Relaxed crystal structures

MnSnSb2O8 (Cmmm), relaxed in r2SCAN:
{"group": "Cmmm", "cell": {"a": 6.581, "b": 6.856, "c": 6.318}, "sites": [["Mn", "2a", 0, 0, 0], ["Sn", "2d", 0, 0, 0.5], ["Sb", "4l", 0, 0.5, 0.2463], ["O", "4i", 0, 0.3141, 0], ["O", "4j", 0, 0.3108, 0.5], ["O", "8o", 0.2023, 0, 0.2564]]}

MnFeTi2O6 (P1), relaxed in r2SCAN:
{"group": "P1", "cell": {"a": 5.08, "b": 5.086, "c": 5.511, "alpha": 91.31, "beta": 116.22, "gamma": 119.51}, "sites": [["Mn", "1a", 0, 0, 0], ["Fe", "1a", 0.4217, 0.7046, 0.1359], ["Ti", "1a", 0.0053, 0.4999, 0.511], ["Ti", "1a", 0.4237, 0.2078, 0.6327], ["O", "1a", 0.2134, 0.7877, 0.3372], ["O", "1a", 0.2326, 0.918, 0.8079], ["O", "1a", 0.4967, 0.5744, 0.8187], ["O", "1a", 0.5481, 0.4064, 0.3424], ["O", "1a", 0.8851, 0.3071, 0.8069], ["O", "1a", 0.935, 0.1292, 0.3404]]}
